Relaxed structures: Ca6SnO8

In Ca6SnO8, one O atom in 16 (6-fold site) was replaced by H, P or S. All runs used one cell of 30 atoms, in which the atoms and the lattice relaxed.

H substituting for O (6-fold site) in Ca6SnO8 (Fm-3m), 1 in 16, spin-polarized, relaxed in r2SCAN (VASP):
{"group": "P-4m2", "cell": {"a": 6.785, "c": 9.592}, "sites": [["Ca", "2e", 0, 0, 0.2592], ["Ca", "2f", 0.5, 0.5, 0.2531], ["Ca", "4h", 0.2576, 0.2576, 0], ["Ca", "4i", 0.2511, 0.2511, 0.5], ["H", "1a", 0, 0, 0], ["O", "1b", 0.5, 0.5, 0], ["O", "1c", 0.5, 0.5, 0.5], ["O", "1d", 0, 0, 0.5], ["O", "2g", 0, 0.5, 0.0255], ["O", "2g", 0, 0.5, 0.4709], ["O", "8l", 0.2217, 0.276, 0.2474], ["Sn", "2g", 0, 0.5, 0.2491]]}

H substituting for O (6-fold site) in Ca6SnO8 (Fm-3m), 1 in 16, spin-polarized, relaxed in PBEsol (VASP):
{"group": "P-4m2", "cell": {"a": 6.744, "c": 9.535}, "sites": [["Ca", "2e", 0, 0, 0.2594], ["Ca", "2f", 0.5, 0.5, 0.2532], ["Ca", "4h", 0.2577, 0.2577, 0], ["Ca", "4i", 0.2511, 0.2511, 0.5], ["H", "1a", 0, 0, 0], ["O", "1b", 0.5, 0.5, 0], ["O", "1c", 0.5, 0.5, 0.5], ["O", "1d", 0, 0, 0.5], ["O", "2g", 0, 0.5, 0.0235], ["O", "2g", 0, 0.5, 0.473], ["O", "8l", 0.2237, 0.274, 0.2474], ["Sn", "2g", 0, 0.5, 0.2491]]}

P substituting for O (6-fold site) in Ca6SnO8 (Fm-3m), 1 in 16, spin-polarized, relaxed in r2SCAN (VASP):
{"group": "P-4m2", "cell": {"a": 6.883, "c": 9.732}, "sites": [["Ca", "2e", 0, 0, 0.2685], ["Ca", "2f", 0.5, 0.5, 0.2577], ["Ca", "4h", 0.2658, 0.2658, 0], ["Ca", "4i", 0.2525, 0.2525, 0.5], ["O", "1b", 0.5, 0.5, 0], ["O", "1c", 0.5, 0.5, 0.5], ["O", "1d", 0, 0, 0.5], ["O", "2g", 0, 0.5, 0.0343], ["O", "2g", 0, 0.5, 0.4711], ["O", "8l", 0.2214, 0.2855, 0.2547], ["P", "1a", 0, 0, 0], ["Sn", "2g", 0, 0.5, 0.2516]]}

P substituting for O (6-fold site) in Ca6SnO8 (Fm-3m), 1 in 16, spin-polarized, relaxed in PBEsol (VASP):
{"group": "P-4m2", "cell": {"a": 6.841, "c": 9.671}, "sites": [["Ca", "2e", 0, 0, 0.2684], ["Ca", "2f", 0.5, 0.5, 0.2578], ["Ca", "4h", 0.2657, 0.2657, 0], ["Ca", "4i", 0.2525, 0.2525, 0.5], ["O", "1b", 0.5, 0.5, 0], ["O", "1c", 0.5, 0.5, 0.5], ["O", "1d", 0, 0, 0.5], ["O", "2g", 0, 0.5, 0.0324], ["O", "2g", 0, 0.5, 0.4727], ["O", "8l", 0.223, 0.2838, 0.2547], ["P", "1a", 0, 0, 0], ["Sn", "2g", 0, 0.5, 0.2515]]}

S substituting for O (6-fold site) in Ca6SnO8 (Fm-3m), 1 in 16, relaxed in r2SCAN (VASP):
{"group": "P-4m2", "cell": {"a": 6.861, "c": 9.699}, "sites": [["Ca", "2e", 0, 0, 0.2663], ["Ca", "2f", 0.5, 0.5, 0.2565], ["Ca", "4h", 0.2636, 0.2636, 0], ["Ca", "4i", 0.2521, 0.2521, 0.5], ["O", "1b", 0.5, 0.5, 0], ["O", "1c", 0.5, 0.5, 0.5], ["O", "1d", 0, 0, 0.5], ["O", "2g", 0, 0.5, 0.0335], ["O", "2g", 0, 0.5, 0.4707], ["O", "8l", 0.2212, 0.2841, 0.2537], ["S", "1a", 0, 0, 0], ["Sn", "2g", 0, 0.5, 0.251]]}

S substituting for O (6-fold site) in Ca6SnO8 (Fm-3m), 1 in 16, relaxed in PBEsol (VASP):
{"group": "P-4m2", "cell": {"a": 6.82, "c": 9.641}, "sites": [["Ca", "2e", 0, 0, 0.2662], ["Ca", "2f", 0.5, 0.5, 0.2566], ["Ca", "4h", 0.2636, 0.2636, 0], ["Ca", "4i", 0.252, 0.252, 0.5], ["O", "1b", 0.5, 0.5, 0], ["O", "1c", 0.5, 0.5, 0.5], ["O", "1d", 0, 0, 0.5], ["O", "2g", 0, 0.5, 0.0318], ["O", "2g", 0, 0.5, 0.4724], ["O", "8l", 0.2228, 0.2824, 0.2536], ["S", "1a", 0, 0, 0], ["Sn", "2g", 0, 0.5, 0.251]]}
